Relaxed crystal structures

Hf2ReAg (P4/mmm), relaxed in r2SCAN+rVV10:
{"group": "P4/mmm", "cell": {"a": 3.307, "c": 6.712}, "sites": [["Hf", "2g", 0, 0, 0.2308], ["Re", "1c", 0.5, 0.5, 0], ["Ag", "1d", 0.5, 0.5, 0.5]]}

KPtAg (Imma), relaxed in r2SCAN+rVV10:
{"group": "Imma", "cell": {"a": 5.519, "b": 5.685, "c": 7.919}, "sites": [["K", "4e", 0, 0.25, 0.6214], ["Pt", "4c", 0.25, 0.25, 0.25], ["Ag", "4a", 0, 0, 0]]}

Sc2CoAgSn2 (P3m1), relaxed in r2SCAN+rVV10:
{"group": "P3m1", "cell": {"a": 4.474, "c": 6.841}, "sites": [["Sc", "1a", 0, 0, 0], ["Sc", "1a", 0, 0, 0.4753], ["Co", "1b", "1/3", "2/3", 0.1799], ["Ag", "1c", "2/3", "1/3", 0.664], ["Sn", "1b", "1/3", "2/3", 0.7793], ["Sn", "1c", "2/3", "1/3", 0.2481]]}

AgBi3 (Imm2), relaxed in r2SCAN+rVV10:
{"group": "Imm2", "cell": {"a": 3.358, "b": 12.575, "c": 5.449}, "sites": [["Ag", "2a", 0, 0, 0], ["Bi", "2b", 0, 0.5, 0.0337], ["Bi", "4d", 0, 0.3113, 0.6383]]}

AgSb2As (P4mm), relaxed in r2SCAN+rVV10:
{"group": "P4mm", "cell": {"a": 4.063, "c": 5.782}, "sites": [["Ag", "1a", 0, 0, 0], ["Sb", "1a", 0, 0, 0.4974], ["Sb", "1b", 0.5, 0.5, 0.9807], ["As", "1b", 0.5, 0.5, 0.5207]]}

La2CoAg (P21/m), relaxed in r2SCAN+rVV10:
{"group": "P2_1/m", "cell": {"a": 5.838, "b": 4.549, "c": 8.248, "beta": 112.59}, "sites": [["La", "2e", 0.02, 0.25, 0.2708], ["La", "2e", 0.5618, 0.25, 0.8422], ["Co", "2e", 0.1365, 0.25, 0.9629], ["Ag", "2e", 0.6237, 0.25, 0.4657]]}

Y2RhAg (P4/mmm), relaxed in r2SCAN+rVV10:
{"group": "P4/mmm", "cell": {"a": 3.478, "c": 7.137}, "sites": [["Y", "2g", 0, 0, 0.2315], ["Rh", "1c", 0.5, 0.5, 0], ["Ag", "1d", 0.5, 0.5, 0.5]]}

LiPd2Ag3 (Cmmm), relaxed in r2SCAN+rVV10:
{"group": "Cmmm", "cell": {"a": 3.996, "b": 11.921, "c": 3.903}, "sites": [["Li", "2a", 0, 0, 0], ["Pd", "4i", 0, 0.3361, 0], ["Ag", "2c", 0.5, 0, 0.5], ["Ag", "4j", 0, 0.1659, 0.5]]}

PdAg2 (C2/m), relaxed in r2SCAN+rVV10:
{"group": "C2/m", "cell": {"a": 12.351, "b": 2.827, "c": 5.676, "beta": 103.26}, "sites": [["Pd", "4i", 0.1685, 0, 0.0825], ["Ag", "4i", 0.1675, 0, 0.5869], ["Ag", "4i", 0.4986, 0, 0.7538]]}

LiPd2Ag3 (P4/mmm), relaxed in r2SCAN+rVV10:
{"group": "P4/mmm", "cell": {"a": 3.168, "c": 9.275}, "sites": [["Li", "1a", 0, 0, 0], ["Ag", "2h", 0.5, 0.5, 0.1573], ["Pd", "2g", 0, 0, 0.3282], ["Ag", "1d", 0.5, 0.5, 0.5]]}

PdAg2 (P4/mmm), relaxed in r2SCAN+rVV10:
{"group": "P4/mmm", "cell": {"a": 2.845, "c": 11.934}, "sites": [["Ag", "1a", 0, 0, 0], ["Ag", "2h", 0.5, 0.5, 0.1725], ["Pd", "2g", 0, 0, 0.3357], ["Ag", "1d", 0.5, 0.5, 0.5]]}

Y2RuCd (P4/mmm), relaxed in r2SCAN+rVV10:
{"group": "P4/mmm", "cell": {"a": 3.465, "c": 7.513}, "sites": [["Y", "2g", 0, 0, 0.2169], ["Ru", "1c", 0.5, 0.5, 0], ["Cd", "1d", 0.5, 0.5, 0.5]]}
